Relaxed structures from a DFT study of these cases:
- cleavage on the (101) plane of NiSi (Pnma); MnP-type structure, axes b < a < c
- the (101) surface of NiSi (Pnma); MnP-type structure, axes b < a < c, cut between atomic planes 0.71 Å apart, with Si outermost on both sides

They can include metastable forms, forms that only their symmetry keeps from distorting, and reference structures, such as a clean host or a free molecule. Many lattices were held, and may come from another functional. Learned potentials proposed many of the starting structures, and made any amorphous part.

A slab (20 Ni and 20 Si atoms), relaxed in r2SCAN with the first 10 atoms held:
40
Lattice="3.3472 0 0 0 7.5518 0 0 0 30.6" pbc="T T F"
Si 0.837 0.131 13.06
Si 2.51 2.051 13.775
Si 2.51 5.142 14.405
Ni 0.837 3.565 14.559
Ni 2.51 7.395 14.618
Ni 2.51 2.073 16.038
Ni 0.837 5.795 15.979
Si 0.837 0.497 16.193
Si 0.837 3.588 16.822
Si 2.51 5.508 17.537
Si 2.51 2.675 6.311
Si 2.51 5.791 6.851
Ni 0.837 4.206 7.054
Ni 2.51 0.51 7.197
Ni 0.837 6.44 8.439
Si 0.837 1.15 8.618
Ni 2.51 2.736 8.586
Si 0.837 4.259 9.283
Si 2.51 6.162 9.986
Si 2.51 1.69 10.65
Ni 0.837 0.117 10.793
Ni 2.51 3.955 10.863
Ni 0.837 2.34 12.224
Ni 2.51 6.169 12.266
Si 0.837 4.594 12.422
Si 2.51 1.045 18.175
Ni 0.837 7.022 18.331
Ni 2.51 3.299 18.374
Ni 0.837 1.684 19.734
Ni 2.51 5.522 19.804
Si 0.837 3.949 19.948
Si 0.837 7.029 20.611
Si 2.51 1.38 21.314
Ni 0.837 2.903 22.011
Si 2.51 4.489 21.979
Ni 2.51 6.75 22.158
Ni 0.837 5.129 23.401
Ni 2.51 1.432 23.543
Si 0.837 7.4 23.747
Si 0.837 2.963 24.286

A slab (20 Ni and 20 Si atoms), relaxed in r2SCAN with the first 8 atoms held:
40
Lattice="3.3472 0 0 0 7.5518 0 0 0 30" pbc="T T F"
Ni 2.51 2.073 13.834
Ni 0.837 5.795 13.775
Si 0.837 0.497 13.988
Si 0.837 3.588 14.618
Si 2.51 5.508 15.333
Si 2.51 1.047 15.962
Ni 0.837 7.022 16.117
Ni 2.51 3.301 16.176
Si 0.837 1.155 6.42
Ni 2.51 2.716 6.413
Ni 0.837 6.46 6.372
Si 0.837 4.257 6.979
Si 2.51 6.135 7.759
Si 2.51 1.708 8.409
Ni 0.837 0.155 8.615
Ni 2.51 3.971 8.676
Ni 0.837 2.362 10.024
Ni 2.51 6.204 10.06
Si 0.837 4.617 10.199
Si 0.837 0.161 10.85
Si 2.51 2.068 11.562
Si 2.51 5.162 12.171
Ni 0.837 3.59 12.352
Ni 2.51 7.408 12.417
Ni 0.837 1.688 17.533
Ni 2.51 5.506 17.598
Si 0.837 3.933 17.78
Si 0.837 7.028 18.388
Si 2.51 1.383 19.1
Si 2.51 4.478 19.752
Ni 0.837 2.892 19.891
Ni 2.51 6.734 19.927
Ni 2.51 1.389 21.336
Ni 0.837 5.124 21.275
Si 0.837 7.387 21.542
Si 0.837 2.961 22.192
Si 2.51 4.838 22.971
Si 2.51 0.389 23.531
Ni 0.837 6.38 23.537
Ni 2.51 2.635 23.579

A slab (20 Ni and 20 Si atoms), relaxed in r2SCAN with the first 10 atoms held:
40
Lattice="3.3472 0 0 0 7.5518 0 0 0 30.6" pbc="T T F"
Si 0.837 0.132 13.059
Si 2.511 2.053 13.774
Si 2.511 5.144 14.404
Ni 0.837 3.567 14.558
Ni 2.511 7.397 14.617
Ni 2.511 2.075 16.037
Ni 0.837 5.797 15.978
Si 0.837 0.499 16.192
Si 0.837 3.589 16.821
Si 2.511 5.51 17.536
Si 0.813 2.105 6.485
Si 2.487 5.808 6.818
Ni 0.812 4.293 7.047
Ni 2.486 0.53 7.162
Ni 0.814 6.437 8.435
Ni 2.487 2.7 8.476
Si 0.815 1.097 8.725
Si 0.817 4.241 9.242
Si 2.491 6.141 9.979
Si 2.495 1.697 10.628
Ni 0.82 0.102 10.805
Ni 2.492 3.944 10.827
Ni 0.828 2.342 12.215
Ni 2.499 6.168 12.261
Si 0.826 4.592 12.408
Si 2.522 1.051 18.188
Ni 0.848 7.027 18.334
Ni 2.52 3.3 18.38
Ni 0.855 1.699 19.769
Ni 2.528 5.541 19.791
Si 0.853 3.946 19.968
Si 0.857 7.054 20.616
Si 2.531 1.401 21.354
Si 2.533 4.546 21.87
Ni 0.861 2.943 22.119
Ni 2.533 6.757 22.16
Ni 0.862 5.113 23.433
Ni 2.535 1.35 23.548
Si 0.861 7.387 23.777
Si 2.534 3.537 24.111
